Relaxed structures: CaNiCu4

In CaNiCu4, every Cu atom was replaced by Zn or Ag. Each began in the structure of CaNiCu4, and the atoms and the lattice relaxed within its symmetry.

CaNiCu4 (P-6m2), relaxed in optPBE-vdW (VASP):
{"group": "P-6m2", "cell": {"a": 5.074, "c": 4.057}, "sites": [["Ca", "1a", 0, 0, 0], ["Cu", "1e", "2/3", "1/3", 0], ["Cu", "3k", 0.002, 0.501, 0.5], ["Ni", "1c", "1/3", "2/3", 0]]}

CaNiCu4 (P-6m2), relaxed in BLYP (VASP):
{"group": "P-6m2", "cell": {"a": 5.155, "c": 4.102}, "sites": [["Ca", "1a", 0, 0, 0], ["Cu", "1e", "2/3", "1/3", 0], ["Cu", "3k", 0.0023, 0.5012, 0.5], ["Ni", "1c", "1/3", "2/3", 0]]}

CaNiCu4 (P-6m2), relaxed in r2SCAN+rVV10 (VASP):
{"group": "P-6m2", "cell": {"a": 4.986, "c": 3.971}, "sites": [["Ca", "1a", 0, 0, 0], ["Cu", "1e", "2/3", "1/3", 0], ["Cu", "3k", 0.0019, 0.5009, 0.5], ["Ni", "1c", "1/3", "2/3", 0]]}

CaNiZn4 (P-6m2), relaxed in PBEsol (our DFT code):
{"group": "P-6m2", "cell": {"a": 5.199, "c": 4.071}, "sites": [["Ca", "1a", 0, 0, 0], ["Ni", "1c", "1/3", "2/3", 0], ["Zn", "1e", "2/3", "1/3", 0], ["Zn", "3k", 0.0086, 0.5043, 0.5]]}

CaNiZn4 (P-6m2), relaxed in optPBE-vdW (VASP):
{"group": "P-6m2", "cell": {"a": 5.327, "c": 4.163}, "sites": [["Ca", "1a", 0, 0, 0], ["Ni", "1c", "1/3", "2/3", 0], ["Zn", "1e", "2/3", "1/3", 0], ["Zn", "3k", 0.0094, 0.5047, 0.5]]}

CaNiZn4 (P-6m2), relaxed in BLYP (VASP):
{"group": "P-6m2", "cell": {"a": 5.43, "c": 4.208}, "sites": [["Ca", "1a", 0, 0, 0], ["Ni", "1c", "1/3", "2/3", 0], ["Zn", "1e", "2/3", "1/3", 0], ["Zn", "3k", 0.0109, 0.5054, 0.5]]}

CaNiZn4 (P-6m2), relaxed in r2SCAN+rVV10 (VASP):
{"group": "P-6m2", "cell": {"a": 5.223, "c": 4.083}, "sites": [["Ca", "1a", 0, 0, 0], ["Ni", "1c", "1/3", "2/3", 0], ["Zn", "1e", "2/3", "1/3", 0], ["Zn", "3k", 0.0089, 0.5044, 0.5]]}

CaNiAg4 (P-6m2), relaxed in PBEsol (our DFT code):
{"group": "P-6m2", "cell": {"a": 5.443, "c": 4.38}, "sites": [["Ag", "1e", "2/3", "1/3", 0], ["Ag", "3k", 0.0065, 0.5032, 0.5], ["Ca", "1a", 0, 0, 0], ["Ni", "1c", "1/3", "2/3", 0]]}

CaNiAg4 (P-6m2), relaxed in optPBE-vdW (VASP):
{"group": "P-6m2", "cell": {"a": 5.553, "c": 4.495}, "sites": [["Ag", "1e", "2/3", "1/3", 0], ["Ag", "3k", 0.0064, 0.5032, 0.5], ["Ca", "1a", 0, 0, 0], ["Ni", "1c", "1/3", "2/3", 0]]}

CaNiAg4 (P-6m2), relaxed in BLYP (VASP):
{"group": "P-6m2", "cell": {"a": 5.659, "c": 4.571}, "sites": [["Ag", "1e", "2/3", "1/3", 0], ["Ag", "3k", 0.007, 0.5035, 0.5], ["Ca", "1a", 0, 0, 0], ["Ni", "1c", "1/3", "2/3", 0]]}

CaNiAg4 (P-6m2), relaxed in r2SCAN+rVV10 (VASP):
{"group": "P-6m2", "cell": {"a": 5.475, "c": 4.398}, "sites": [["Ag", "1e", "2/3", "1/3", 0], ["Ag", "3k", 0.0067, 0.5034, 0.5], ["Ca", "1a", 0, 0, 0], ["Ni", "1c", "1/3", "2/3", 0]]}

CaNiZn4 (P-6m2), held on the lattice of CaNiCu4, relaxed in r2SCAN (our DFT code):
{"group": "P-6m2", "cell": {"a": 4.998, "c": 3.977}, "sites": [["Ca", "1a", 0, 0, 0], ["Ni", "1c", "1/3", "2/3", 0], ["Zn", "1e", "2/3", "1/3", 0], ["Zn", "3k", 0.0063, 0.5032, 0.5]]}

CaNiZn4 (P-6m2), held on the lattice of CaNiCu4, relaxed in PBEsol (our DFT code):
{"group": "P-6m2", "cell": {"a": 4.963, "c": 3.968}, "sites": [["Ca", "1a", 0, 0, 0], ["Ni", "1c", "1/3", "2/3", 0], ["Zn", "1e", "2/3", "1/3", 0], ["Zn", "3k", 0.0059, 0.5029, 0.5]]}

CaNiZn4 (P-6m2), held on the lattice of CaNiCu4, relaxed in optPBE-vdW (VASP):
{"group": "P-6m2", "cell": {"a": 5.074, "c": 4.056}, "sites": [["Ca", "1a", 0, 0, 0], ["Ni", "1c", "1/3", "2/3", 0], ["Zn", "1e", "2/3", "1/3", 0], ["Zn", "3k", 0.0064, 0.5032, 0.5]]}

CaNiZn4 (P-6m2), held on the lattice of CaNiCu4, relaxed in BLYP (VASP):
{"group": "P-6m2", "cell": {"a": 5.155, "c": 4.102}, "sites": [["Ca", "1a", 0, 0, 0], ["Ni", "1c", "1/3", "2/3", 0], ["Zn", "1e", "2/3", "1/3", 0], ["Zn", "3k", 0.0072, 0.5036, 0.5]]}

CaNiZn4 (P-6m2), held on the lattice of CaNiCu4, relaxed in r2SCAN+rVV10 (VASP):
{"group": "P-6m2", "cell": {"a": 4.986, "c": 3.971}, "sites": [["Ca", "1a", 0, 0, 0], ["Ni", "1c", "1/3", "2/3", 0], ["Zn", "1e", "2/3", "1/3", 0], ["Zn", "3k", 0.0062, 0.5031, 0.5]]}
